Relaxed surfaces of HN4La3Th2 (Immm)

Miller indices refer to the conventional cell with roughly a = 3.7 Å, b = 18.6 Å, c = 5.2 Å. A slab's termination, or an adsorbate's site, needn't be the most stable one. Unless it was free, the lattice is the bulk crystal's, which may come from another functional.

A (001) slab with La8 beyond the crystal's formula (8 H, 32 La, 32 N and 16 Th atoms), relaxed in r2SCAN:
88
Lattice="7.3627 0 0 0 18.7225 0 0 0 28.6373" pbc="T T F"
H 1.825 9.361 7.837
La 0.011 7.468 8.033
La 3.671 7.476 8.032
La 3.671 11.247 8.032
La 0.011 11.255 8.033
La 5.522 9.361 10.249
N 0 7.251 10.317
N 3.682 7.251 10.314
La 1.838 9.361 10.301
N 0 11.472 10.317
N 3.682 11.471 10.314
H 3.682 0 10.377
La 1.832 2.045 10.468
La 5.53 2.037 10.472
Th 1.843 5.569 10.521
Th 5.521 5.56 10.528
Th 1.843 13.153 10.521
Th 5.521 13.163 10.528
La 1.832 16.677 10.468
La 5.53 16.685 10.472
N 0.002 3.847 10.703
N 3.679 3.871 10.704
N 0.002 14.875 10.703
N 3.679 14.852 10.704
La 3.682 0 12.847
La 7.358 0 12.815
N 1.842 2.031 12.858
N 5.52 2.029 12.862
N 1.836 5.526 12.907
N 5.526 5.533 12.915
H 1.842 9.361 12.907
N 1.836 13.196 12.907
N 5.526 13.189 12.915
N 1.842 16.691 12.858
N 5.52 16.694 12.862
La 0 7.447 13.009
La 3.681 7.443 13.01
La 0 11.275 13.009
La 3.681 11.279 13.01
Th -0.001 3.696 13.096
Th 3.682 3.698 13.09
Th -0.001 15.027 13.096
Th 3.682 15.025 13.09
H 5.52 9.361 13.167
H 3.684 0 15.471
Th 1.841 5.666 15.541
Th 5.522 5.663 15.547
Th 1.841 13.057 15.541
Th 5.522 13.059 15.547
La 1.841 1.914 15.628
La 5.523 1.918 15.627
La 1.841 16.808 15.628
La 5.523 16.805 15.627
H 7.361 0 15.73
N 0.005 3.835 15.73
N 3.677 3.828 15.722
N 0.005 14.887 15.73
N 3.677 14.894 15.722
N 3.683 7.332 15.775
N 7.362 7.33 15.78
La 1.846 9.361 15.823
La 5.522 9.361 15.79
N 3.683 11.39 15.775
N 7.362 11.392 15.78
N 1.839 5.514 17.934
N 5.524 5.49 17.934
N 1.839 13.209 17.934
N 5.524 13.232 17.934
Th 3.683 3.801 18.109
Th 7.36 3.792 18.116
Th 3.683 14.921 18.109
Th 7.36 14.93 18.116
La 0.009 7.316 18.169
La 3.673 7.324 18.165
La 0.009 11.407 18.169
La 3.673 11.399 18.165
La 0.002 0 18.336
N 1.841 2.111 18.32
N 5.522 2.11 18.323
H 5.521 9.361 18.26
N 1.841 16.612 18.32
N 5.522 16.613 18.323
La 3.681 0 18.388
La 1.83 1.893 20.605
La 5.532 1.885 20.605
La 1.83 16.829 20.605
La 5.532 16.837 20.605
H 0.015 0 20.8

A (001) slab with La4 beyond the crystal's formula (4 H, 16 La, 16 N and 8 Th atoms), relaxed in r2SCAN:
44
Lattice="3.6814 0 0 0 18.7225 0 0 0 28.6373" pbc="T T F"
La 0 7.494 8.052
La 0 11.228 8.052
H 0 0 10.304
N 0 7.233 10.33
La 1.841 9.361 10.307
N 0 11.49 10.33
La 1.841 2.018 10.502
Th 1.841 5.553 10.517
Th 1.841 13.169 10.517
La 1.841 16.704 10.502
N 0 3.849 10.704
N 0 14.873 10.704
La 0 0 12.826
N 1.841 2.033 12.877
N 1.841 5.517 12.901
N 1.841 13.205 12.901
N 1.841 16.69 12.877
La 0 7.445 13.013
La 0 11.278 13.013
Th 0 3.695 13.095
Th 0 15.028 13.095
H 1.841 9.361 13.184
H 0 0 15.454
Th 1.841 5.667 15.542
Th 1.841 13.056 15.542
La 1.841 1.917 15.624
La 1.841 16.806 15.624
N 0 3.844 15.736
N 0 14.879 15.736
N 0 7.329 15.76
La 1.841 9.361 15.811
N 0 11.394 15.76
N 1.841 5.512 17.933
N 1.841 13.211 17.933
Th 0 3.808 18.12
La 0 7.343 18.135
La 0 11.379 18.135
Th 0 14.915 18.12
La 0 0 18.331
N 1.841 2.129 18.307
H 1.841 9.361 18.333
N 1.841 16.594 18.307
La 1.841 1.867 20.585
La 1.841 16.856 20.585

A (001) slab with La8H2 beyond the crystal's formula (10 H, 32 La, 32 N and 16 Th atoms), relaxed in r2SCAN:
90
Lattice="7.3627 0 0 0 18.7225 0 0 0 28.6373" pbc="T T F"
H 1.855 9.361 7.918
La 0.008 7.484 8.047
La 3.674 7.477 8.046
La 0.008 11.238 8.047
La 3.674 11.245 8.046
H 0 0 10.329
H 3.681 0 10.305
N 0.004 7.239 10.333
N 3.678 7.238 10.335
La 1.843 9.361 10.343
La 5.521 9.361 10.274
N 0.004 11.483 10.333
N 3.678 11.484 10.335
La 1.841 2.021 10.5
La 5.521 2.017 10.502
Th 5.523 5.541 10.514
Th 1.84 5.552 10.511
Th 1.84 13.17 10.511
Th 5.523 13.181 10.514
La 1.841 16.701 10.5
La 5.521 16.706 10.502
N 0.001 3.839 10.706
N 3.68 3.841 10.701
N 0.001 14.883 10.706
N 3.68 14.882 10.701
La -0.001 0 12.838
La 3.682 0 12.833
N 1.841 2.033 12.877
N 5.522 2.03 12.88
N 1.838 5.52 12.896
N 5.525 5.524 12.902
N 1.838 13.202 12.896
N 5.525 13.199 12.902
N 1.841 16.689 12.877
N 5.522 16.692 12.88
La 3.69 7.429 13.009
La 7.354 7.429 13.008
La 3.69 11.294 13.009
La 7.354 11.293 13.008
Th -0.001 3.694 13.098
Th 3.682 3.698 13.095
H 1.842 9.361 13.092
Th -0.001 15.029 13.098
Th 3.682 15.024 13.095
H 5.521 9.361 13.192
H 3.682 0 15.446
H 7.362 0 15.545
Th 1.841 5.668 15.539
Th 5.522 5.663 15.543
Th 1.841 13.055 15.539
Th 5.522 13.06 15.543
La 1.849 1.932 15.629
La 5.513 1.933 15.628
La 1.849 16.791 15.629
La 5.513 16.79 15.628
N 0.003 3.841 15.741
N 3.678 3.837 15.735
N 0.003 14.881 15.741
N 3.678 14.885 15.735
N 0 7.328 15.76
N 3.681 7.331 15.758
La 1.841 9.361 15.799
La 5.522 9.361 15.805
N 0 11.394 15.76
N 3.681 11.392 15.758
N 1.84 5.522 17.931
N 5.523 5.521 17.937
N 1.84 13.2 17.931
N 5.523 13.202 17.937
Th 0 3.809 18.127
Th 3.681 3.82 18.124
La -0.001 7.34 18.137
La 3.682 7.345 18.135
La -0.001 11.383 18.137
La 3.682 11.378 18.135
Th 0 14.914 18.127
Th 3.681 14.903 18.124
La 7.36 0 18.294
N 1.837 2.122 18.304
N 5.525 2.123 18.303
H 1.841 9.361 18.309
H 5.522 9.361 18.332
N 1.837 16.6 18.304
N 5.525 16.599 18.303
La 3.682 0 18.363
La 1.833 1.877 20.59
La 5.529 1.884 20.591
La 1.833 16.845 20.59
La 5.529 16.838 20.591
H 7.348 0 20.719

A (001) slab with La14N8Th4 beyond the crystal's formula (6 H, 32 La, 32 N and 16 Th atoms), relaxed in r2SCAN:
86
Lattice="3.6814 0 0 0 37.445 0 0 0 28.6373" pbc="T T F"
La 0 26.177 8.033
La 0 29.912 8.022
La 0 7.526 8.058
La 0 11.272 8.07
N 0 7.297 10.342
La 1.841 9.389 10.315
H 0 18.706 10.339
N 0 25.928 10.314
La 1.841 28.056 10.284
N 0 30.163 10.301
La 1.841 2.121 10.41
N 0 11.501 10.354
La 1.841 35.36 10.387
La 1.841 16.693 10.541
La 1.841 20.719 10.517
Th 1.841 24.248 10.51
Th 1.841 31.843 10.483
Th 1.841 5.631 10.551
Th 1.841 13.168 10.576
N 0 33.565 10.647
N 0 3.907 10.694
N 0 22.551 10.707
N 0 14.865 10.753
La 0 0.001 12.769
N 1.841 2.037 12.805
N 1.841 35.42 12.788
N 1.841 5.54 12.936
N 1.841 16.686 12.915
La 0 18.721 12.856
N 1.841 20.748 12.898
N 1.841 24.232 12.897
N 1.841 31.918 12.865
La 0 7.475 13.047
N 1.841 13.198 12.966
La 0 26.153 12.997
La 0 29.996 12.979
Th 0 33.745 13.037
Th 0 3.709 13.082
H 1.841 9.372 13.065
La 0 11.265 13.066
Th 0 15.023 13.146
Th 0 22.411 13.102
H 1.841 28.073 13.144
H 0 18.733 15.494
Th 1.841 24.395 15.535
Th 1.841 31.783 15.491
La 1.841 1.886 15.59
Th 1.841 5.652 15.555
Th 1.841 13.061 15.6
La 1.841 20.653 15.64
La 1.841 35.541 15.572
H 0 37.434 15.572
N 0 3.821 15.701
La 1.841 16.811 15.658
N 0 22.574 15.741
N 0 26.058 15.739
N 0 30.121 15.722
N 0 33.609 15.671
N 0 7.325 15.832
N 0 11.387 15.849
N 0 14.888 15.772
La 1.841 28.086 15.781
La 1.841 9.36 15.868
N 1.841 5.454 17.944
N 1.841 24.256 17.93
N 1.841 31.941 17.884
N 1.841 13.242 17.99
Th 0 3.731 18.086
Th 0 22.558 18.127
La 0 26.087 18.12
La 0 30.113 18.097
Th 0 33.638 18.061
La 0 7.24 18.228
Th 0 14.963 18.154
N 1.841 2.064 18.295
La 0 11.447 18.25
N 1.841 16.643 18.336
N 1.841 20.879 18.323
H 1.841 28.1 18.299
N 1.841 35.305 18.283
La 0 37.417 18.322
La 0 18.751 18.353
La 1.841 1.836 20.579
La 1.841 16.894 20.615
La 1.841 20.629 20.604
La 1.841 35.534 20.568

A (001) slab with La6N8Th4 beyond the crystal's formula (3 H, 15 La, 20 N and 10 Th atoms), relaxed in r2SCAN:
48
Lattice="3.6814 0 0 0 18.7225 0 0 0 26.0378" pbc="T T F"
La 0 0 7.424
N 1.841 1.846 7.891
Th 0 3.6 7.929
La 0 7.219 7.864
La 0 11.504 7.864
Th 0 15.122 7.929
N 1.841 16.876 7.891
N 1.841 5.238 8.048
N 1.841 13.484 8.048
N 0 7.264 10.232
La 1.841 9.361 10.181
N 0 11.458 10.232
N 0 3.734 10.325
N 0 14.988 10.325
H 0 0 10.477
La 1.841 1.835 10.466
Th 1.841 5.591 10.473
Th 1.841 13.131 10.473
La 1.841 16.887 10.466
La 0 0 13.019
N 1.841 2.04 13.019
Th 0 3.667 13.019
N 1.841 5.489 13.019
La 0 7.406 13.019
H 1.841 9.361 13.019
La 0 11.316 13.019
N 1.841 13.234 13.019
Th 0 15.056 13.019
N 1.841 16.683 13.019
H 0 0 15.561
La 1.841 1.835 15.572
Th 1.841 5.591 15.565
Th 1.841 13.131 15.565
La 1.841 16.887 15.572
N 0 3.734 15.713
N 0 14.988 15.713
N 0 7.264 15.806
N 0 11.458 15.806
La 1.841 9.361 15.856
N 1.841 5.238 17.989
N 1.841 13.484 17.989
N 1.841 1.846 18.147
Th 0 3.6 18.108
Th 0 15.122 18.108
N 1.841 16.876 18.147
La 0 7.219 18.174
La 0 11.504 18.174
La 0 0 18.614
